Relaxed crystal structures

YAg2Zn2V3O12 (I41/acd), relaxed in r2SCAN:
{"group": "I4_1/acd", "origin": 2, "cell": {"a": 12.448, "c": 12.436}, "sites": [["Ag", "16e", 0.1329, 0, 0.25], ["Y", "8b", 0, 0.25, 0.125], ["Zn", "16c", 0, 0, 0], ["V", "16e", 0.3829, 0, 0.25], ["V", "8a", 0, 0.25, 0.375], ["O", "32g", -0.0349, 0.0604, 0.1521], ["O", "32g", 0.1535, -0.0531, 0.053], ["O", "32g", 0.0454, 0.1564, -0.0342]]}

YAg2Zn2(AsO4)3 (I41/acd), relaxed in r2SCAN:
{"group": "I4_1/acd", "origin": 2, "cell": {"a": 12.473, "c": 12.384}, "sites": [["Ag", "16e", 0.1351, 0, 0.25], ["Y", "8b", 0, 0.25, 0.125], ["Zn", "16c", 0, 0, 0], ["As", "16e", 0.3813, 0, 0.25], ["As", "8a", 0, 0.25, 0.375], ["O", "32g", -0.0348, 0.0585, 0.1561], ["O", "32g", 0.1542, -0.0521, 0.0533], ["O", "32g", 0.0423, 0.1571, -0.0341]]}

LaAgZnTeO6 (P21), relaxed in r2SCAN:
{"group": "P2_1", "cell": {"a": 5.531, "b": 5.5, "c": 8.15, "beta": 89.21}, "sites": [["La", "2a", 0.7491, 0.035, -0.0003], ["Ag", "2a", 0.7705, 1.006, 0.5023], ["Zn", "2a", 0.7455, 0.5159, 0.7141], ["Te", "2a", 0.2568, 0.0127, 0.7439], ["O", "2a", 0.8111, 0.5047, 0.0166], ["O", "2a", 0.6587, 0.5391, 0.4795], ["O", "2a", 0.4757, 0.2755, 0.8022], ["O", "2a", 0.0567, 0.7267, 0.7299], ["O", "2a", 0.9762, 0.2176, 0.7348], ["O", "2a", 0.5198, 0.791, 0.8002]]}

LaAgMgTeO6 (P21), relaxed in r2SCAN:
{"group": "P2_1", "cell": {"a": 5.573, "b": 5.551, "c": 7.918, "beta": 89.56}, "sites": [["La", "2a", 0.7542, 0.035, 0.0009], ["Ag", "2a", 0.7651, 1.0213, 0.5005], ["Mg", "2a", 0.7474, 0.5248, 0.729], ["Te", "2a", 0.2576, 0.0235, 0.745], ["O", "2a", 0.8074, 0.5183, 0.0072], ["O", "2a", 0.6653, 0.5356, 0.4848], ["O", "2a", 0.4841, 0.275, 0.802], ["O", "2a", 0.0371, 0.759, 0.7344], ["O", "2a", 0.9973, 0.2474, 0.7377], ["O", "2a", 0.5071, 0.7935, 0.801]]}

Ag2Zn2ThSiO4(AsO4)2 (I41/acd), relaxed in r2SCAN:
{"group": "I4_1/acd", "origin": 2, "cell": {"a": 12.537, "c": 12.393}, "sites": [["Ag", "16e", 0.1302, 0, 0.25], ["Th", "8b", 0, 0.25, 0.125], ["Zn", "16c", 0, 0, 0], ["As", "16e", 0.375, 0, 0.25], ["Si", "8a", 0, 0.25, 0.375], ["O", "32g", -0.0392, 0.0567, 0.1572], ["O", "32g", 0.1551, -0.046, 0.0528], ["O", "32g", 0.036, 0.1576, -0.0381]]}

NdAg2Zn2(AsO4)3 (I41/acd), relaxed in r2SCAN:
{"group": "I4_1/acd", "origin": 2, "cell": {"a": 12.493, "c": 12.649}, "sites": [["Ag", "16e", 0.1332, 0, 0.25], ["Nd", "8b", 0, 0.25, 0.125], ["Zn", "16c", 0, 0, 0], ["As", "16e", 0.3791, 0, 0.25], ["As", "8a", 0, 0.25, 0.375], ["O", "32g", -0.0366, 0.0548, 0.1566], ["O", "32g", 0.1534, -0.0493, 0.0498], ["O", "32g", 0.0441, 0.1561, -0.0382]]}

YAg2Zn2GaTe2O12 (I41/acd), relaxed in r2SCAN:
{"group": "I4_1/acd", "origin": 2, "cell": {"a": 12.503, "c": 12.826}, "sites": [["Ag", "16e", 0.1259, 0, 0.25], ["Y", "8b", 0, 0.25, 0.125], ["Te", "16c", 0, 0, 0], ["Zn", "16e", 0.3774, 0, 0.25], ["Ga", "8a", 0, 0.25, 0.375], ["O", "32g", -0.0302, 0.0568, 0.1381], ["O", "32g", 0.1398, -0.0296, 0.0466], ["O", "32g", 0.0407, 0.1509, -0.0275]]}

Ag2BiZn2GaTe2O12 (I41/acd), relaxed in r2SCAN:
{"group": "I4_1/acd", "origin": 2, "cell": {"a": 12.584, "c": 12.937}, "sites": [["Ag", "16e", 0.1264, 0, 0.25], ["Bi", "8b", 0, 0.25, 0.125], ["Te", "16c", 0, 0, 0], ["Zn", "16e", 0.3768, 0, 0.25], ["Ga", "8a", 0, 0.25, 0.375], ["O", "32g", -0.0294, 0.0535, 0.1383], ["O", "32g", 0.1396, -0.0296, 0.0444], ["O", "32g", 0.0425, 0.1488, -0.0314]]}

Ag2BiZn2AlTe2O12 (I41/acd), relaxed in r2SCAN:
{"group": "I4_1/acd", "origin": 2, "cell": {"a": 12.597, "c": 12.786}, "sites": [["Ag", "16e", 0.123, 0, 0.25], ["Bi", "8b", 0, 0.25, 0.125], ["Te", "16c", 0, 0, 0], ["Zn", "16e", 0.3736, 0, 0.25], ["Al", "8a", 0, 0.25, 0.375], ["O", "32g", -0.0298, 0.0543, 0.1395], ["O", "32g", 0.141, -0.0237, 0.0427], ["O", "32g", 0.0345, 0.1494, -0.036]]}

Ag2Zn3ThTe2O12 (I41/acd), relaxed in r2SCAN:
{"group": "I4_1/acd", "origin": 2, "cell": {"a": 12.572, "c": 13.072}, "sites": [["Ag", "16e", 0.129, 0, 0.25], ["Th", "8b", 0, 0.25, 0.125], ["Te", "16c", 0, 0, 0], ["Zn", "16e", 0.3774, 0, 0.25], ["Zn", "8a", 0, 0.25, 0.375], ["O", "32g", -0.0314, 0.0543, 0.1377], ["O", "32g", 0.1385, -0.0329, 0.0469], ["O", "32g", 0.0443, 0.1473, -0.0238]]}

Ag2Zn2ThSiO4(AsO4)2 (C2/c), relaxed in r2SCAN:
{"group": "C2/c", "cell": {"a": 12.583, "b": 13.55, "c": 6.615, "beta": 115.37}, "sites": [["Ag", "4b", 0, 0.5, 0], ["Ag", "4e", 0, 0.9621, 0.25], ["Th", "4e", 0, 0.2726, 0.25], ["Zn", "8f", 0.2672, 0.6572, 0.3529], ["Si", "4e", 0, 0.7232, 0.25], ["As", "8f", 0.2314, 0.9003, 0.1384], ["O", "8f", 0.4416, 0.7086, 0.5221], ["O", "8f", 0.0901, 0.6572, 0.1829], ["O", "8f", 0.3352, 0.6656, 0.1033], ["O", "8f", 0.126, 0.4119, 0.3175], ["O", "8f", 0.2301, 0.8287, 0.3422], ["O", "8f", 0.3347, 0.5107, 0.391]]}

Ag2Zn2ThSiO4(AsO4)2 (C2/c), relaxed in r2SCAN:
{"group": "C2/c", "cell": {"a": 12.477, "b": 14.145, "c": 6.572, "beta": 116.08}, "sites": [["Ag", "4e", 0, 0.534, 0.25], ["Ag", "4e", 0, 0.9682, 0.25], ["Th", "4e", 0, 0.2698, 0.25], ["Zn", "8f", 0.2673, 0.6513, 0.3479], ["Si", "4e", 0, 0.7367, 0.25], ["As", "8f", 0.2342, 0.901, 0.1454], ["O", "8f", 0.4405, 0.7005, 0.5176], ["O", "8f", 0.0887, 0.6709, 0.1796], ["O", "8f", 0.3342, 0.6625, 0.0996], ["O", "8f", 0.1209, 0.4058, 0.3056], ["O", "8f", 0.2301, 0.8346, 0.3498], ["O", "8f", 0.3289, 0.5089, 0.3888]]}
